Relaxed surfaces of NiW5P20Si10 (Cmc21)

Miller indices refer to the conventional cell with roughly a = 17.2 Å, b = 6.0 Å, c = 25.3 Å. A slab's termination, or an adsorbate's site, needn't be the most stable one. Unless it was free, the lattice is the bulk crystal's, which may come from another functional.

A (001) slab (2 Ni, 40 P, 20 Si and 10 W atoms), relaxed in r2SCAN+rVV10 with the first 46 atoms held:
72
Lattice="5.9657 0 0 2.9828 8.6113 0 0 0 37.9228" pbc="T T F"
P 0.989 1.719 11.764
P 3.979 3.448 11.77
P 6.962 5.163 11.77
P 3.971 6.892 11.764
P 3.969 0 11.869
W 1.955 0 13.222
W 4.982 1.747 13.217
W 1.986 3.437 13.198
W 4.969 5.175 13.198
W 7.965 6.865 13.217
P 3.976 0 14.623
P 0.992 1.735 14.642
P 3.972 3.458 14.628
P 6.955 5.153 14.628
P 3.975 6.877 14.642
Si 4.001 0 16.869
Si 0.979 1.748 16.883
Si 3.972 3.445 16.877
Si 6.955 5.166 16.877
Si 3.962 6.864 16.883
P 1.988 0 17.86
P 4.964 1.726 17.907
P 1.988 3.453 17.905
P 4.97 5.158 17.905
P 7.947 6.885 17.907
Ni 1.985 0 20.016
P 3.984 3.449 21.146
P 6.967 5.162 21.146
P 3.931 0 21.169
P 1.019 1.683 21.188
P 4.002 6.928 21.188
Si 4.966 1.719 22.152
Si 2 3.444 22.163
Si 4.983 5.167 22.163
Si 7.949 6.892 22.152
Si 1.992 0 22.312
P 4.977 1.719 24.41
P 1.987 3.448 24.416
P 4.97 5.163 24.416
P 7.96 6.892 24.41
P 1.996 0 24.515
W 3.98 3.437 25.844
W 6.962 5.175 25.844
W 4.01 0 25.868
W 0.983 1.747 25.863
W 3.966 6.865 25.863
Ni 3.977 0 7.525
P 2.025 0 8.536
P 4.946 1.69 8.549
P 1.987 3.446 8.49
P 4.97 5.166 8.49
P 7.929 6.921 8.549
Si 0.996 1.728 9.502
Si 3.969 3.456 9.511
Si 6.952 5.156 9.511
Si 3.979 6.884 9.502
Si 3.973 0 9.689
P 1.992 0 27.27
P 4.972 1.733 27.289
P 1.994 3.459 27.274
P 4.977 5.152 27.274
P 7.955 6.879 27.289
Si 1.992 0 29.519
Si 4.975 1.725 29.534
Si 1.993 3.448 29.523
Si 4.976 5.164 29.523
Si 7.957 6.886 29.534
P 3.978 0 30.544
P 1.002 1.723 30.541
P 3.978 3.448 30.548
P 6.961 5.163 30.548
P 3.985 6.888 30.541

A (111) slab (4 Ni, 80 P, 40 Si and 20 W atoms), relaxed in r2SCAN+rVV10 with the first 51 atoms held:
144
Lattice="9.1133 0 0 1.9526 25.9121 0 0 0 25.5662" pbc="T T F"
Si 3.253 17.094 11.14
P 9.098 22.183 11.116
Si 5.861 3.954 11.276
P 2.604 9.181 11.297
P 6.518 12.548 11.28
P 3.876 2.926 11.407
W 0.624 7.727 11.361
W 5.234 20.643 11.539
P 1.946 25.464 11.467
P 8.455 15.792 11.621
P 3.252 19.243 11.623
Si 9.111 24.377 11.609
P 5.862 6.151 11.78
Si 2.596 11.368 11.808
Si 6.505 16.701 12.214
P 3.254 21.933 12.215
Si 9.114 3.695 12.391
P 5.873 8.941 12.398
P 9.762 12.307 12.37
P 7.158 2.634 12.525
W 3.925 7.478 12.477
W 8.469 20.377 12.643
P 5.209 25.218 12.57
P 2.619 15.58 12.679
P 6.513 18.903 12.694
Si 3.262 24.129 12.681
P 9.118 5.901 12.872
Si 5.861 11.137 12.883
Si 9.768 16.448 13.298
P 6.52 21.69 13.325
Si 3.25 3.45 13.489
P 9.102 8.71 13.496
P 3.912 12.061 13.474
W 7.169 7.218 13.555
P 1.287 2.401 13.681
P 8.453 24.973 13.66
P 5.861 15.301 13.825
P 9.765 18.65 13.8
W 2.593 20.15 13.775
Si 6.508 23.886 13.81
P 3.253 5.656 13.97
Si 9.094 10.901 13.968
Si 3.904 16.204 14.397
P 9.751 21.461 14.417
Si 6.514 3.218 14.578
W 1.313 7.003 14.63
P 3.267 8.463 14.605
P 7.152 11.813 14.575
P 4.563 2.143 14.729
W 5.85 19.888 14.839
P 2.603 24.684 14.753
P 6.921 22.252 7.408
P 1.914 6.886 7.625
P 5.868 10.911 7.69
P 10.528 23.866 7.798
P 2.024 9.656 7.952
P 7.741 16.816 7.963
P 2.987 3.806 8.069
Si 8.028 10.358 8.145
P 2.89 20.013 8.268
Si 3.449 17.886 8.394
Si 4.922 4.748 8.496
P 5.245 6.911 8.522
W 9.264 8.245 8.537
W 4.954 21.389 8.52
P 8.896 12.517 8.557
Si 8.559 4.306 8.733
Si 8.426 23.411 8.659
Si 1.745 11.572 8.938
Si 5.802 17.358 8.854
P 4.571 25.882 8.883
P 2.847 22.631 9.037
P 6.5 3.366 9.19
W 3.213 8.027 9.26
P 5.162 9.513 9.276
P 2.022 16.392 9.32
P 5.877 19.5 9.536
Si 2.707 24.811 9.464
W 7.657 21.16 9.561
Ni 2.624 2.049 9.67
P 8.446 6.347 9.731
Si 5.205 11.688 9.709
Si 8.948 17.145 9.794
P 7.945 25.327 9.882
P 3.25 12.791 10.061
Si 2.509 4.259 10.182
P 0.609 3.085 10.305
W 6.66 7.883 10.336
P 5.861 22.575 10.308
P 8.429 9.532 10.411
W 1.923 20.838 10.442
Si 5.805 24.837 10.413
Ni 3.18 14.877 10.548
P 5.148 16.031 10.546
P 9.105 19.342 10.47
Si 8.484 11.741 10.645
P 2.568 6.371 10.836
P 3.932 18.403 14.706
P 9.229 15.003 14.861
P 6.425 5.405 15.005
Si 9.719 23.668 14.972
Ni 1.391 0.8 15.194
Si 3.317 10.674 15.172
P 3.942 21.276 15.481
P 6.536 8.235 15.636
Si 7.262 15.813 15.566
W 4.554 6.834 15.671
P 1.215 11.226 15.811
Si 0.661 2.896 15.863
W 9.117 19.601 15.907
P 5.872 24.454 15.916
P 0.69 5.195 16.013
P 7.173 18.072 15.972
Si 3.873 23.428 16.204
Si 6.501 10.378 16.291
P 7.626 2.417 16.385
P 3.477 15.158 16.403
Ni 8.735 12.703 16.526
W 8.019 6.571 16.612
Si 1.265 15.761 16.633
Si 3.673 3.01 16.656
Si 7.273 22.941 16.708
W 3.444 19.342 16.82
P 7.11 20.77 16.789
Si 9.647 9.245 16.87
P 10.408 17.971 17.032
P 9.102 24.12 17.133
P 1.963 1.706 17.2
Si 6.926 4.454 17.214
P 3.559 5.252 17.226
P 4.368 10.545 17.151
W 1.668 7.043 17.278
P 7.262 14.319 17.378
Si 4.316 17.01 17.403
P 3.874 8.246 17.559
P 10.58 20.658 17.611
P 8.157 10.782 17.72
Si 10.806 22.769 17.719
W 5.731 18.919 17.772
P 9.285 14.308 18.055
P 5 3.919 18.296
P 3.439 23.855 18.306
P 8.849 7.541 18.587
P 3.927 18.323 19.169

A (513) slab (8 Ni, 160 P, 80 Si and 40 W atoms), relaxed in r2SCAN+rVV10 with the first 107 atoms held:
288
Lattice="17.2218 0 0 -1.7227 26.8281 0 0 0 25.9956" pbc="T T F"
P 1.728 8.905 10.938
P 8.614 8.907 10.932
P 12.055 8.909 10.944
P 15.496 8.912 10.937
P 5.173 9.005 10.969
P 10.372 18.774 11.241
P 13.736 18.791 11.248
P -0.005 18.742 11.262
P 3.435 18.745 11.254
P 6.886 18.769 11.312
P 1.725 22.158 11.411
P 5.165 22.16 11.404
P 8.607 22.151 11.412
P 15.492 22.153 11.406
P 12.048 22.251 11.445
P -0.001 1.736 11.565
P 3.439 1.777 11.588
P 6.892 1.775 11.588
P 10.327 1.78 11.573
P 13.768 1.779 11.581
P 5.167 5.219 11.694
P 8.619 5.164 11.724
P 12.058 5.167 11.716
P 1.682 5.179 11.753
P 15.54 5.197 11.758
P 1.717 11.622 11.886
P 5.167 11.6 11.891
P 8.618 11.615 11.907
P 12.066 11.602 11.902
P 15.497 11.61 11.879
P -0.004 15.029 12.041
P 3.448 15.03 12.042
P 6.888 14.984 12.034
P 10.341 15.028 12.049
P 13.782 15.024 12.055
Ni -0.003 3.767 12.286
P 1.724 24.848 12.375
P 12.053 24.848 12.36
P 5.154 24.856 12.353
P 8.602 24.869 12.357
P 15.503 24.862 12.377
Si 1.722 13.74 12.617
Si 12.059 13.726 12.641
Si 15.503 13.726 12.64
Si 5.145 13.713 12.652
Si 8.636 13.725 12.659
Ni 6.891 17.016 12.751
W -0.007 23.175 12.817
W 3.445 23.17 12.83
W 6.885 23.2 12.803
W 10.303 23.191 12.846
W 13.798 23.186 12.843
Si 3.438 5.781 12.997
Si 6.898 5.793 12.994
Si 10.343 5.793 12.995
Si 13.774 5.779 13.001
Si 0.003 5.932 13.048
Si -0.001 0.141 13.142
Si 3.44 0.144 13.115
Si 6.883 0.144 13.114
Si 13.798 0.141 13.098
Si 10.307 0.155 13.1
W 1.75 9.622 13.283
W 5.168 9.603 13.322
W 8.608 9.596 13.283
W 12.061 9.591 13.296
W 15.477 9.617 13.283
Si -0.01 19.038 13.475
Si 3.449 19.029 13.465
Si 10.335 19.031 13.46
Si 13.767 19.038 13.474
Si 6.885 19.179 13.52
P 3.447 7.912 13.744
P 10.329 7.917 13.749
P 13.783 7.91 13.75
P 6.889 7.914 13.756
P 0.006 8.01 13.781
P 12.051 17.747 14.074
P 15.49 17.75 14.066
P 1.72 17.774 14.125
P 5.206 17.779 14.053
P 8.569 17.796 14.061
P -0.001 21.165 14.217
P 3.44 21.156 14.224
P 10.326 21.158 14.218
P 13.78 21.163 14.223
P 6.881 21.256 14.257
P 12.055 0.741 14.377
P 1.725 0.78 14.4
P 5.161 0.785 14.386
P 8.602 0.784 14.393
P 15.495 0.782 14.4
P 0.001 4.224 14.506
P 3.452 4.169 14.536
P 6.892 4.172 14.528
P 10.373 4.202 14.57
P 13.737 4.184 14.565
P 0 10.605 14.703
P 3.452 10.62 14.719
P 6.899 10.607 14.714
P 10.33 10.615 14.692
P 13.772 10.627 14.699
P 1.722 13.989 14.846
P 5.175 14.033 14.861
P 8.615 14.029 14.867
P 12.051 14.034 14.853
P 15.503 14.035 14.854
Si 13.476 7.584 7.101
Si -0.443 7.748 7.131
Si -0.038 3.722 7.677
Si 13.737 3.693 7.678
Si 3.346 3.845 7.742
Si 10.34 3.821 7.761
Si 11.235 7.973 7.852
P 13.809 9.651 7.961
P 10.371 10.011 8.001
P 6.793 9.535 8.101
P 3.493 9.552 8.128
P 0.017 9.726 8.136
W 1.933 11.303 8.206
W 5.146 11.325 8.274
W 8.255 11.346 8.26
W 15.401 11.375 8.272
W 12.364 11.462 8.277
P 1.723 19.844 8.35
P 5.153 19.835 8.327
P 8.613 19.822 8.304
P 15.5 19.833 8.327
P 1.68 2.526 8.439
P 12.003 2.51 8.437
P 5.14 2.587 8.429
P 12.054 19.769 8.399
P 15.463 2.561 8.474
Si -0.007 21.247 8.512
Si 10.339 21.207 8.521
Si 13.758 21.214 8.533
Si 3.449 21.252 8.52
P -0.007 23.376 8.526
P 3.443 23.384 8.495
P 6.892 23.354 8.533
P 10.343 23.352 8.497
P 13.764 23.359 8.513
P 8.548 2.763 8.642
Si 6.893 21.217 8.568
P 6.912 6.327 8.692
P 0.027 6.229 8.823
P 3.492 6.248 8.764
P 1.711 15.882 8.783
P 5.148 15.942 8.772
P 8.634 15.922 8.815
P 15.57 15.929 8.798
P 13.782 6.136 8.869
P 10.367 6.194 8.888
P 12.022 16 8.922
Si 6.771 4.026 9.065
P 0.047 12.666 9.136
P 10.331 12.656 9.067
P 3.474 12.812 9.141
P 6.762 12.877 9.129
P 13.906 12.978 9.13
P 3.438 25.876 9.616
P 6.891 25.866 9.577
P 10.324 25.88 9.61
P 13.784 25.873 9.623
Ni 4.659 4.408 9.702
P -0.001 25.865 9.66
Si 0.029 14.885 9.766
Si 10.303 14.867 9.777
Si 3.441 15.012 9.779
Si 6.882 15.061 9.762
Si 13.825 15.112 9.82
Ni 12.055 18.039 9.848
W 12.047 24.256 10.042
Si 1.79 6.752 10.136
Si 8.582 6.766 10.141
Si 15.529 6.774 10.149
Si 5.169 6.854 10.094
W 1.725 24.24 10.065
W 5.16 24.234 10.055
W 8.621 24.229 10.062
W 15.488 24.225 10.077
Si 12.112 6.764 10.205
Si 1.736 1.198 10.253
Si 5.159 1.184 10.277
Si 8.604 1.175 10.286
Si 12.048 1.19 10.27
Si 15.471 1.191 10.257
W 3.341 10.613 10.427
W 6.979 10.625 10.428
W 13.721 10.626 10.387
W 0.068 10.582 10.465
W 10.328 10.592 10.464
Si 1.713 20.026 10.639
Si 5.159 20.022 10.618
Si 8.616 20.012 10.592
Si 15.496 20.018 10.617
Si 12.049 20.161 10.702
Ni 12.009 2.806 14.893
P 10.379 24.18 14.981
P 0.078 24.087 15.115
P 3.312 24.141 15.063
P 6.799 23.874 15.178
P 13.859 23.854 15.285
Si 13.782 12.714 15.444
Si -0.016 12.733 15.525
Si 3.474 12.743 15.515
Si 10.333 12.742 15.522
Si 6.894 12.75 15.477
Ni 1.717 16.107 15.533
W 15.774 22.301 15.496
W 1.724 22.354 15.533
W 4.81 22.386 15.54
W 8.877 22.422 15.454
W 11.849 22.386 15.479
Si 5.189 4.739 15.842
Si 1.731 4.779 15.811
Si 8.644 4.711 15.891
Si 15.514 4.666 15.899
Si 11.981 4.862 16.008
W 10.307 8.572 16.043
W 13.83 8.575 16.035
Si 6.837 26.001 16.007
Si 0.022 26.134 16.048
Si 3.5 26.147 16.037
W -0.026 8.54 16.102
W 3.431 8.527 16.051
W 6.902 8.519 16.062
Si 13.758 26.005 16.051
Si 10.335 26.078 16.123
Ni 7.384 2.009 16.179
Ni 13.798 14.859 16.255
Si 5.266 17.956 16.319
Si 15.476 17.967 16.294
Si 8.579 17.99 16.369
Si 12.01 18.158 16.368
P 1.704 6.893 16.549
P 5.164 6.883 16.526
P 8.613 6.879 16.523
P 15.512 6.86 16.525
Si 1.7 18.364 16.47
P 12.06 7.042 16.71
P 3.363 16.935 16.847
Si 3.672 1.977 16.874
P 0.09 16.903 16.944
P 15.483 20.211 16.915
P 5.231 20.164 17.019
P 8.576 20.252 16.98
Si -0.036 2.029 17.088
P 11.248 2.906 17.088
P 12.081 9.78 17.137
P 12.003 20.523 17.138
W 6.873 22.041 17.066
P 13.73 16.944 17.166
P 6.95 0.039 17.266
P 5.603 2.968 17.269
P 10.336 17.154 17.345
P 1.654 20.574 17.307
W 13.937 22.103 17.27
P 15.327 3.005 17.405
P 9.115 3.075 17.396
P 6.898 17.038 17.398
P 1.769 26.593 17.404
P 15.501 26.589 17.413
P 1.861 3.171 17.483
P 8.54 25.976 17.511
P 1.721 9.399 17.616
P 5.163 9.391 17.579
P 8.614 9.403 17.632
P 15.47 9.468 17.647
Si 1.715 11.531 17.59
Si 5.168 11.52 17.597
Si 8.618 11.542 17.623
Si 15.482 11.628 17.595
P 12.042 25.836 17.564
P 13.796 13.068 17.722
W 10.036 21.942 17.716
P 11.94 23.492 17.711
P 8.531 23.72 17.721
P 3.449 12.921 17.803
P 6.881 12.936 17.767
P 10.323 12.941 17.806
P 0.03 12.968 17.798
W 3.773 21.796 17.772
W -0.441 21.93 17.788
P 1.692 23.059 17.944
P 5.179 23.636 17.974
Si 12.103 11.627 18.252
P 15.144 22.994 19.086

A (211) slab (10 Ni, 200 P, 100 Si and 50 W atoms), relaxed in r2SCAN+rVV10 with the first 131 atoms held:
360
Lattice="20.9517 0 0 3.3973 25.7626 0 0 0 26.7631" pbc="T T F"
P 11.371 2.429 11.19
P 22.642 24.845 11.201
P 4.556 15.268 11.308
P 17.548 18.566 11.323
W 13.576 20.06 11.253
Si 5.676 23.768 11.309
Si 2.553 16.257 11.369
P 11.594 21.472 11.38
P 7.364 5.66 11.485
P 1.406 8.575 11.538
Si 16.451 10.866 11.494
P 14.44 11.857 11.517
Si 13.309 3.502 11.559
W 5.393 7.108 11.619
P 17.279 2.295 11.658
P 7.643 24.751 11.695
P 10.468 15.144 11.825
P 2.547 18.472 11.808
W 19.528 19.944 11.751
Si 11.604 23.679 11.816
Si 22.355 10.778 11.947
Ni 14.441 13.974 11.925
Si 8.487 16.172 11.864
P 17.563 21.39 11.876
Si 19.26 3.263 12.007
P 13.311 5.666 11.975
P 7.375 8.465 12.029
P 20.379 11.809 12.002
W 11.299 7.02 12.073
P 2.239 2.217 12.184
P 13.582 24.659 12.172
P 16.375 15.093 12.309
P 8.498 18.386 12.285
W 4.511 19.869 12.266
P 23.488 21.3 12.344
Si 17.566 23.587 12.32
P 19.249 5.474 12.443
Si 7.365 10.674 12.449
Si 14.437 16.226 12.368
Si 4.241 3.157 12.497
W 17.266 6.908 12.549
P 13.308 8.368 12.505
P 5.387 11.717 12.485
P 8.211 2.109 12.616
W 10.481 19.755 12.722
P 19.542 24.563 12.655
P 22.385 14.991 12.834
Si 20.379 15.985 12.827
P 14.435 18.389 12.79
P 8.502 21.189 12.84
Si 23.47 23.499 12.773
P 4.247 5.376 12.918
Si 10.192 3.063 12.982
W 2.284 6.842 13.015
P 19.245 8.281 12.976
Si 13.293 10.568 12.953
P 11.326 11.624 12.962
P 14.138 2.064 13.072
P 4.53 24.427 13.122
P 20.383 18.2 13.243
W 16.448 19.681 13.206
P 7.361 14.863 13.274
Si 5.38 15.884 13.291
P 14.439 21.093 13.309
Si 8.491 23.398 13.26
P 10.199 5.281 13.403
Si 19.255 10.488 13.412
Ni 1.131 0.78 13.535
Si 16.144 2.983 13.45
W 8.219 6.719 13.521
P 4.258 8.199 13.478
P 17.278 11.527 13.456
P 20.148 1.962 13.597
P 10.468 24.379 13.608
P 13.333 14.801 13.715
P 5.373 18.099 13.73
W 22.353 19.593 13.66
Si 14.453 23.302 13.716
Si 11.33 15.79 13.776
P 20.371 21.006 13.787
P 16.141 5.193 13.892
P 10.184 8.108 13.945
Si 4.276 10.399 13.901
P 2.265 11.39 13.924
Si 1.135 3.035 13.966
W 14.17 6.641 14.026
P 5.104 1.828 14.065
P 16.42 24.285 14.102
P 19.245 14.677 14.232
P 11.324 18.005 14.215
W 7.353 19.477 14.158
Si 20.382 23.212 14.223
Ni 2.267 13.507 14.332
Si 17.264 15.705 14.271
P 5.388 20.924 14.283
Si 7.085 2.796 14.414
P 1.137 5.199 14.382
P 16.152 7.999 14.436
Si 10.18 10.311 14.354
P 8.204 11.342 14.409
W 20.076 6.553 14.48
P 11.016 1.75 14.591
P 22.359 24.192 14.579
P 4.201 14.626 14.716
P 17.275 17.919 14.692
W 13.288 19.402 14.673
Si 5.392 23.12 14.727
Si 2.263 15.76 14.775
P 11.314 20.833 14.751
Si 13.019 2.69 14.904
P 7.074 5.007 14.85
P 1.133 7.901 14.912
Si 16.142 10.208 14.857
P 14.164 11.25 14.892
P 16.988 1.643 15.023
W 5.091 6.441 14.956
W 19.258 19.288 15.13
P 7.368 24.097 15.062
P 10.211 14.524 15.241
Si 8.205 15.519 15.234
P 23.212 17.922 15.197
P 17.279 20.723 15.247
Si 11.296 23.032 15.18
P 13.025 4.909 15.325
Si 18.969 2.596 15.389
W 11.061 6.375 15.422
P 7.07 7.815 15.384
Si 22.07 10.102 15.36
P 20.103 11.158 15.369
P 1.964 1.597 15.479
P 13.307 23.961 15.529
P 5.466 21.928 6.761
P 20.034 16.305 7.219
P 5.712 3.333 7.315
P 18.348 8.537 7.25
P 8.811 10.351 7.428
P 11.497 3.348 7.487
P 23.002 23.118 7.636
P 8.504 6.537 7.716
P 14.763 10.138 7.804
P 5.036 16.052 7.815
P 1.59 6.083 7.93
P 11.682 18.653 7.891
P 17.371 3.069 7.99
Si 18.198 17.07 7.993
P 17.832 19.212 7.995
W 7.287 21.145 7.962
P 1.541 8.926 8.073
P 11.895 22.208 8.148
P 7.928 25.207 8.098
Si 7.282 4.752 8.234
W 20.409 7.667 8.23
P 11.008 16.528 8.195
Si 6.351 23.493 8.19
P 1.975 3.776 8.306
Si 10.787 9.794 8.335
P 20.605 12.245 8.274
W 13.241 20.311 8.319
Si 20.903 22.617 8.303
Si 13.185 4.128 8.524
Si 16.914 9.753 8.544
Si 3.207 17.063 8.468
P 3.001 19.222 8.499
P 17.815 21.919 8.525
P 14.079 25.302 8.501
Ni 5.034 1.604 8.601
P 13.631 6.278 8.588
Si 14.596 16.677 8.638
Si 22.223 10.967 8.833
P 5.628 12.226 8.812
P 16.67 15.704 8.824
P 8.635 19.233 8.826
W 19.751 20.514 8.783
P 20.051 24.748 8.787
Si 19.202 3.703 8.873
Si 4.2 3.855 8.85
P 7.782 9.052 8.865
Si 12.277 24.237 8.871
W 11.593 7.565 9.044
P 11.584 11.87 9.024
Si 8.963 17.059 8.979
P 8.397 2.942 9.098
W 5.103 20.596 9.057
W 6.524 7.088 9.227
Si 7.563 11.241 9.164
P 2.967 21.822 9.21
P 19.471 5.835 9.319
P 13.581 8.935 9.284
Ni 5.546 14.392 9.337
P 22.722 15.601 9.348
Si 20.666 16.52 9.3
Si 18.075 23.905 9.285
Si 10.527 3.583 9.431
W 10.755 20.405 9.384
P 4.963 24.858 9.445
W 17.727 7.564 9.473
P 14.776 18.818 9.478
Si 23.854 23.988 9.542
P 4.411 5.966 9.597
Si 13.629 11.103 9.569
P 17.415 11.737 9.619
P 8.833 21.948 9.628
P 14.405 2.693 9.712
W 2.487 7.389 9.744
P 7.642 15.486 9.826
Si 5.667 16.63 9.843
P 14.68 21.729 9.845
Si 8.815 24.193 9.847
Si 16.5 3.563 9.95
P 4.62 8.688 9.916
W 16.661 20.288 9.879
P 19.599 9.011 9.951
Si 19.601 11.285 9.953
P 20.705 18.67 9.982
P 20.385 2.434 10.249
P 10.586 5.715 10.17
Si 14.611 24.008 10.208
W 8.88 7.348 10.305
P 10.806 25.14 10.262
Si 4.669 10.962 10.406
P 2.598 11.897 10.374
P 13.663 15.492 10.385
Si 11.636 16.442 10.391
P 5.685 18.76 10.43
W 22.562 20.163 10.39
Si 1.375 3.528 10.476
P 16.446 5.754 10.542
P 5.271 2.568 10.559
P 20.738 21.732 10.622
W 14.548 7.238 10.67
P 16.684 24.91 10.676
P 10.577 8.918 10.762
P 19.539 15.317 10.847
Si 17.539 16.321 10.814
Si 20.651 23.96 10.83
Si 10.553 11.145 10.94
P 11.612 18.657 10.942
W 7.615 20.178 10.864
Si 7.334 3.431 10.975
P 8.517 12.046 11.009
Ni 13.335 1.262 11.089
P 1.423 5.7 11.089
W 20.41 7.146 11.149
P 5.674 21.594 11.095
P 16.428 8.667 11.17
P 18.958 4.783 15.636
P 8.211 17.712 15.552
W 4.261 19.239 15.593
P 16.195 14.321 15.688
Si 14.191 15.274 15.723
P 23.208 20.675 15.676
Si 17.273 22.963 15.708
P 13.018 7.768 15.774
Si 3.991 2.41 15.89
W 17.036 6.231 15.856
Si 7.077 10.064 15.885
P 5.085 11.09 15.883
P 14.253 17.527 15.913
Ni 9.986 0.321 16.038
P 8.022 1.469 16.023
W 10.128 19.133 16.026
P 19.249 23.959 16.031
P 3.886 4.645 16.097
P 22.148 14.277 16.168
P 8.174 20.55 16.211
Si 23.168 22.883 16.235
P 18.939 7.67 16.294
Si 20.07 15.188 16.261
W 2.07 6.224 16.366
Si 12.993 9.982 16.355
P 10.945 10.933 16.4
P 13.888 1.321 16.521
Si 9.993 2.564 16.509
P 20.155 17.453 16.474
W 16.063 19.045 16.458
P 4.233 23.849 16.543
P 14.202 20.597 16.602
P 3.929 7.717 16.737
P 7.082 14.322 16.791
Si 5.001 15.169 16.768
Si 8.151 22.767 16.759
Si 15.916 2.266 16.894
P 9.962 4.783 16.901
W 7.947 6.125 16.853
Si 18.971 9.802 16.857
P 17.012 10.978 16.857
Ni 10.332 13.024 16.855
P 20.149 20.619 16.949
P 5.063 17.421 16.999
W 21.925 19.003 16.978
P 10.196 23.707 17.05
Si 0.822 2.341 17.244
P 15.834 4.51 17.17
P 9.857 7.584 17.241
W 13.877 6.016 17.32
Ni 19.131 12.008 17.34
Si 11.128 15.188 17.26
Si 14.131 22.738 17.293
P 19.589 1.726 17.408
Si 6.593 2.475 17.364
Si 3.962 9.871 17.419
P 1.907 10.799 17.366
P 11.12 17.43 17.445
W 7.062 18.677 17.382
P 0.697 4.544 17.545
Si 17.218 15.135 17.499
P 13.269 14.568 17.645
W 13.026 18.74 17.607
P 5.295 20.346 17.578
P 16.212 23.59 17.599
W 19.52 5.833 17.662
Si 15.656 9.461 17.727
Si 5.539 22.526 17.749
Si 20.153 22.777 17.735
P 15.946 7.288 17.786
Si 2.361 15.271 17.787
P 17.277 17.345 17.759
P 4.619 1.63 17.926
Si 12.364 2.211 17.859
W 4.887 5.87 17.935
P 7.94 10.686 17.878
Ni 21.93 25.707 17.85
P 19.126 14.143 17.979
P 10.528 1.112 18.129
Si 10.015 9.711 18.118
W 19.211 18.848 18.13
P 11.035 20.117 18.115
Si 11.48 22.232 18.139
P 6.819 4.456 18.18
P 21.639 7.176 18.25
Si 21.419 9.335 18.241
P 22.234 23.439 18.171
Si 8.237 15.467 18.317
Si 14.096 16.636 18.252
Si 3.777 3.755 18.423
W 11.447 6.137 18.392
W 3.622 18.867 18.441
P 13.614 9.925 18.546
P 4.069 14.213 18.512
P 17.095 1.361 18.615
Si 18.354 3.307 18.612
P 22.77 17.264 18.593
P 17.049 19.897 18.565
P 12.744 4.217 18.684
P 6.789 7.177 18.741
Si 6.417 9.322 18.731
Si 17.411 22.041 18.692
P 7.241 23.327 18.704
W 17.306 5.523 18.802
P 9.898 14.103 18.766
P 13.002 7.785 18.881
P 19.594 10.351 18.896
P 22.793 20.11 18.983
P 1.666 3.267 19.11
P 16.083 16.13 19.209
P 7.895 17.446 19.168
P 13.135 23.072 19.208
P 4.579 10.079 19.507
P 19.19 22.63 19.709
P 19.153 4.839 20.073
